Relaxed surfaces of LaCoGe (P4/nmm)

Miller indices refer to the conventional cell with roughly a = 4.2 Å, c = 7.0 Å. A slab's termination, or an adsorbate's site, needn't be the most stable one. Unless it was free, the lattice is the bulk crystal's, which may come from another functional.

A (001) slab (4 Co, 4 Ge and 4 La atoms), relaxed in RPBE:
12
Lattice="5.9359 0 0 0 6.0318 0 0 0 20.0167" pbc="T T F"
La 1.484 0 7.862
La 4.452 3.016 7.862
Ge 4.452 0 8.731
Ge 1.484 3.016 8.731
Co 0 1.508 10.008
Co 2.968 1.508 10.008
Co 0 4.524 10.008
Co 2.968 4.524 10.008
Ge 1.484 0 11.286
Ge 4.452 3.016 11.286
La 4.452 0 12.154
La 1.484 3.016 12.154

A (001) slab with H added as an adsorbate (4 Co, 4 Ge, 1 H and 4 La atoms), relaxed in RPBE with the first 8 atoms held:
13
Lattice="5.9359 0 0 0 6.0318 0 0 0 20.0167" pbc="T T F"
La 1.484 0 6.612
La 4.452 3.016 6.612
Ge 4.452 0 7.481
Ge 1.484 3.016 7.481
Co 0 1.508 8.758
Co 2.968 1.508 8.758
Co 0 4.524 8.758
Co 2.968 4.524 8.758
Ge 4.41 3.059 9.999
Ge 1.525 5.988 10
La 4.56 0.118 11.042
La 1.376 2.898 11.041
H 0 1.509 12.446

A (001) slab with N added as an adsorbate (4 Co, 4 Ge, 4 La and 1 N atoms, net moment 0.1 μB), relaxed in RPBE with the first 8 atoms held:
13
Lattice="5.9359 0 0 0 6.0318 0 0 0 20.0167" pbc="T T F"
La 1.484 0 6.612
La 4.452 3.016 6.612
Ge 4.452 0 7.481
Ge 1.484 3.016 7.481
Co 0 1.508 8.758
Co 2.968 1.508 8.758
Co 0 4.524 8.758
Co 2.968 4.524 8.758
Ge 1.425 0.057 9.945
Ge 4.462 3.003 10.045
La 1.493 3.267 11.134
La 4.224 6.026 11.14
N 2.007 5.493 11.705
